Relaxed structures from a DFT study of CNH adsorbed on Cu(111)

They can include metastable forms and reference structures, such as a clean host or a free molecule. Learned potentials proposed many of the starting structures, and made any amorphous part.

A slab (CCu64HN), relaxed in rev-vdW-DF2 with the first 32 atoms held:
67
Lattice="10.2041 0 0 -5.102 8.837 0 0 0 22.5" pbc="T T F"
Cu 1.276 0.736 6
Cu 3.826 0.736 6
Cu 6.378 0.736 6
Cu 8.929 0.736 6
Cu 0 2.946 6
Cu 2.551 2.946 6
Cu 5.102 2.946 6
Cu 7.653 2.946 6
Cu -1.276 5.155 6
Cu 1.275 5.155 6
Cu 3.826 5.155 6
Cu 6.378 5.155 6
Cu -2.551 7.364 6
Cu 0 7.364 6
Cu 2.551 7.364 6
Cu 5.102 7.364 6
Cu 0 0 8.083
Cu 2.551 0 8.083
Cu 5.102 0 8.083
Cu 7.653 0 8.083
Cu -1.276 2.209 8.083
Cu 1.275 2.209 8.083
Cu 3.826 2.209 8.083
Cu 6.378 2.209 8.083
Cu -2.551 4.418 8.083
Cu 0 4.418 8.083
Cu 2.551 4.418 8.083
Cu 5.102 4.418 8.083
Cu -3.827 6.628 8.083
Cu -1.276 6.628 8.083
Cu 1.276 6.628 8.083
Cu 3.826 6.628 8.083
Cu -0.028 1.494 10.146
Cu 2.52 1.49 10.142
Cu 5.065 1.49 10.146
Cu 7.618 1.49 10.144
Cu 1.244 3.696 10.148
Cu 6.342 3.697 10.148
Cu -2.583 5.913 10.148
Cu -0.033 5.911 10.146
Cu 2.522 5.91 10.148
Cu 5.067 5.91 10.145
Cu -1.309 8.123 10.146
Cu 3.796 8.114 10.148
Cu -1.308 3.7 10.155
Cu 3.789 3.723 10.174
Cu -3.876 8.113 10.167
Cu 1.258 8.109 10.168
Cu 1.239 0.764 12.213
Cu 3.784 0.76 12.215
Cu 6.332 0.763 12.21
Cu 8.889 0.782 12.191
Cu -0.044 2.967 12.216
Cu 2.506 2.96 12.212
Cu 5.062 2.966 12.21
Cu 7.612 2.964 12.213
Cu -1.316 5.177 12.214
Cu 1.211 5.161 12.191
Cu 6.362 5.162 12.193
Cu -2.59 7.387 12.209
Cu -0.047 7.388 12.208
Cu 3.773 5.166 12.284
Cu 2.501 7.394 12.271
Cu 5.067 7.403 12.265
C 3.829 6.604 13.666
N 3.765 6.636 14.884
H 4.028 7.341 15.571

A slab (CCu64HN), relaxed in rev-vdW-DF2 with the first 32 atoms held:
67
Lattice="10.2041 0 0 -5.102 8.837 0 0 0 22.5" pbc="T T F"
Cu 1.276 0.736 6
Cu 3.826 0.736 6
Cu 6.378 0.736 6
Cu 8.929 0.736 6
Cu 0 2.946 6
Cu 2.551 2.946 6
Cu 5.102 2.946 6
Cu 7.653 2.946 6
Cu -1.276 5.155 6
Cu 1.275 5.155 6
Cu 3.826 5.155 6
Cu 6.378 5.155 6
Cu -2.551 7.364 6
Cu 0 7.364 6
Cu 2.551 7.364 6
Cu 5.102 7.364 6
Cu 0 0 8.083
Cu 2.551 0 8.083
Cu 5.102 0 8.083
Cu 7.653 0 8.083
Cu -1.276 2.209 8.083
Cu 1.275 2.209 8.083
Cu 3.826 2.209 8.083
Cu 6.378 2.209 8.083
Cu -2.551 4.418 8.083
Cu 0 4.418 8.083
Cu 2.551 4.418 8.083
Cu 5.102 4.418 8.083
Cu -3.827 6.628 8.083
Cu -1.276 6.628 8.083
Cu 1.276 6.628 8.083
Cu 3.826 6.628 8.083
Cu -0.036 1.494 10.145
Cu 2.514 1.492 10.142
Cu 5.068 1.49 10.149
Cu 7.621 1.494 10.143
Cu -1.31 3.7 10.143
Cu 1.239 3.701 10.143
Cu 3.792 3.701 10.149
Cu -2.583 5.912 10.149
Cu 2.515 5.912 10.148
Cu 5.068 5.912 10.149
Cu -3.861 8.123 10.142
Cu 3.792 8.123 10.143
Cu 6.343 3.702 10.151
Cu -0.037 5.928 10.171
Cu -1.296 8.112 10.17
Cu 1.225 8.114 10.171
Cu 1.228 0.764 12.205
Cu 3.772 0.789 12.195
Cu 6.347 0.787 12.194
Cu 8.889 0.763 12.208
Cu -0.043 2.967 12.209
Cu 2.507 2.97 12.211
Cu 5.059 2.977 12.214
Cu 7.61 2.97 12.215
Cu -1.335 5.156 12.194
Cu 1.248 5.156 12.195
Cu 3.789 5.177 12.211
Cu 6.328 5.177 12.214
Cu -2.624 7.385 12.195
Cu 2.536 7.387 12.195
Cu 5.058 7.39 12.211
Cu -0.042 7.388 12.311
C -0.111 7.428 14.168
N -0.151 7.451 15.341
H -0.269 7.517 16.336

A slab (CCu64HN), relaxed in rev-vdW-DF2 with the first 32 atoms held:
67
Lattice="10.2041 0 0 -5.102 8.837 0 0 0 22.5" pbc="T T F"
Cu 1.276 0.736 6
Cu 3.826 0.736 6
Cu 6.378 0.736 6
Cu 8.929 0.736 6
Cu 0 2.946 6
Cu 2.551 2.946 6
Cu 5.102 2.946 6
Cu 7.653 2.946 6
Cu -1.276 5.155 6
Cu 1.275 5.155 6
Cu 3.826 5.155 6
Cu 6.378 5.155 6
Cu -2.551 7.364 6
Cu 0 7.364 6
Cu 2.551 7.364 6
Cu 5.102 7.364 6
Cu 0 0 8.083
Cu 2.551 0 8.083
Cu 5.102 0 8.083
Cu 7.653 0 8.083
Cu -1.276 2.209 8.083
Cu 1.275 2.209 8.083
Cu 3.826 2.209 8.083
Cu 6.378 2.209 8.083
Cu -2.551 4.418 8.083
Cu 0 4.418 8.083
Cu 2.551 4.418 8.083
Cu 5.102 4.418 8.083
Cu -3.827 6.628 8.083
Cu -1.276 6.628 8.083
Cu 1.276 6.628 8.083
Cu 3.826 6.628 8.083
Cu 2.52 1.486 10.147
Cu 7.619 1.496 10.146
Cu -1.313 3.699 10.146
Cu 1.241 3.699 10.144
Cu 3.799 3.703 10.147
Cu 6.346 3.7 10.143
Cu -0.036 5.907 10.148
Cu 5.071 5.906 10.148
Cu -3.855 8.119 10.149
Cu -1.311 8.12 10.145
Cu 1.244 8.122 10.148
Cu 3.794 8.121 10.146
Cu -0.017 1.481 10.169
Cu 5.052 1.485 10.166
Cu -2.588 5.932 10.174
Cu 2.518 5.909 10.155
Cu 6.338 0.759 12.209
Cu 8.881 0.76 12.208
Cu -0.046 2.972 12.211
Cu 2.511 2.991 12.192
Cu 5.065 2.974 12.213
Cu 7.61 2.969 12.215
Cu -1.316 5.175 12.211
Cu 1.234 5.174 12.214
Cu 3.782 5.176 12.217
Cu 6.332 5.17 12.212
Cu -0.016 7.372 12.193
Cu 2.51 7.387 12.215
Cu 5.036 7.371 12.19
Cu 1.227 0.768 12.273
Cu 3.79 0.778 12.264
Cu -2.604 7.374 12.284
C -2.552 8.809 13.665
N -2.592 8.835 14.884
H 2.724 0.72 15.57

A slab (CCu64HN), relaxed in rev-vdW-DF2 with the first 32 atoms held:
67
Lattice="10.2041 0 0 -5.102 8.837 0 0 0 22.5" pbc="T T F"
Cu 1.276 0.736 6
Cu 3.826 0.736 6
Cu 6.378 0.736 6
Cu 8.929 0.736 6
Cu 0 2.946 6
Cu 2.551 2.946 6
Cu 5.102 2.946 6
Cu 7.653 2.946 6
Cu -1.276 5.155 6
Cu 1.275 5.155 6
Cu 3.826 5.155 6
Cu 6.378 5.155 6
Cu -2.551 7.364 6
Cu 0 7.364 6
Cu 2.551 7.364 6
Cu 5.102 7.364 6
Cu 0 0 8.083
Cu 2.551 0 8.083
Cu 5.102 0 8.083
Cu 7.653 0 8.083
Cu -1.276 2.209 8.083
Cu 1.275 2.209 8.083
Cu 3.826 2.209 8.083
Cu 6.378 2.209 8.083
Cu -2.551 4.418 8.083
Cu 0 4.418 8.083
Cu 2.551 4.418 8.083
Cu 5.102 4.418 8.083
Cu -3.827 6.628 8.083
Cu -1.276 6.628 8.083
Cu 1.276 6.628 8.083
Cu 3.826 6.628 8.083
Cu -0.033 1.494 10.141
Cu 2.518 1.492 10.143
Cu -1.309 3.7 10.148
Cu 1.24 3.7 10.141
Cu 3.793 3.7 10.147
Cu -3.859 8.121 10.147
Cu 1.244 8.119 10.119
Cu 5.081 1.481 10.164
Cu 7.612 1.485 10.161
Cu 6.347 3.703 10.151
Cu -2.583 5.909 10.151
Cu -0.031 5.923 10.166
Cu 2.512 5.922 10.163
Cu 5.071 5.91 10.151
Cu -1.29 8.113 10.167
Cu 3.781 8.118 10.162
Cu 1.231 0.761 12.209
Cu 3.758 0.777 12.201
Cu 8.908 0.776 12.198
Cu -0.043 2.969 12.212
Cu 2.508 2.97 12.209
Cu 5.06 2.974 12.211
Cu 7.613 2.977 12.214
Cu 1.232 5.148 12.198
Cu -1.322 5.174 12.212
Cu 3.79 5.176 12.209
Cu 6.337 5.179 12.218
Cu -2.596 7.387 12.211
Cu 5.066 7.386 12.211
Cu 6.348 0.777 12.267
Cu -0.047 7.371 12.286
Cu 2.518 7.388 12.261
C 1.175 8.135 13.665
N 1.231 8.101 14.882
H 1.738 8.646 15.577

A slab (CCu64HN), relaxed in rev-vdW-DF2 with the first 32 atoms held:
67
Lattice="10.2041 0 0 -5.102 8.837 0 0 0 22.5" pbc="T T F"
Cu 1.276 0.736 6
Cu 3.826 0.736 6
Cu 6.378 0.736 6
Cu 8.929 0.736 6
Cu 0 2.946 6
Cu 2.551 2.946 6
Cu 5.102 2.946 6
Cu 7.653 2.946 6
Cu -1.276 5.155 6
Cu 1.275 5.155 6
Cu 3.826 5.155 6
Cu 6.378 5.155 6
Cu -2.551 7.364 6
Cu 0 7.364 6
Cu 2.551 7.364 6
Cu 5.102 7.364 6
Cu 0 0 8.083
Cu 2.551 0 8.083
Cu 5.102 0 8.083
Cu 7.653 0 8.083
Cu -1.276 2.209 8.083
Cu 1.275 2.209 8.083
Cu 3.826 2.209 8.083
Cu 6.378 2.209 8.083
Cu -2.551 4.418 8.083
Cu 0 4.418 8.083
Cu 2.551 4.418 8.083
Cu 5.102 4.418 8.083
Cu -3.827 6.628 8.083
Cu -1.276 6.628 8.083
Cu 1.276 6.628 8.083
Cu 3.826 6.628 8.083
Cu -0.035 1.495 10.143
Cu 2.517 1.495 10.143
Cu -1.308 3.703 10.143
Cu 1.239 3.702 10.145
Cu 3.791 3.701 10.143
Cu 6.345 3.7 10.149
Cu -0.034 5.91 10.144
Cu 2.516 5.91 10.143
Cu 5.068 5.911 10.149
Cu -3.859 8.122 10.148
Cu -1.305 8.122 10.149
Cu 3.792 8.123 10.148
Cu 5.081 1.485 10.168
Cu 7.6 1.485 10.177
Cu -2.585 5.91 10.151
Cu 1.239 8.133 10.164
Cu 1.233 0.763 12.211
Cu 3.754 0.761 12.195
Cu 8.913 0.762 12.198
Cu -0.039 2.973 12.209
Cu 2.506 2.974 12.205
Cu 5.052 2.999 12.196
Cu 7.622 2.994 12.198
Cu -1.317 5.18 12.215
Cu 1.234 5.176 12.208
Cu 3.785 5.18 12.212
Cu 6.337 5.187 12.214
Cu -2.598 7.387 12.213
Cu -0.057 7.364 12.195
Cu 2.529 7.364 12.193
Cu 5.067 7.388 12.211
Cu 6.34 0.766 12.306
C 6.099 0.504 14.129
N 5.976 0.375 15.294
H 5.67 0.038 16.19
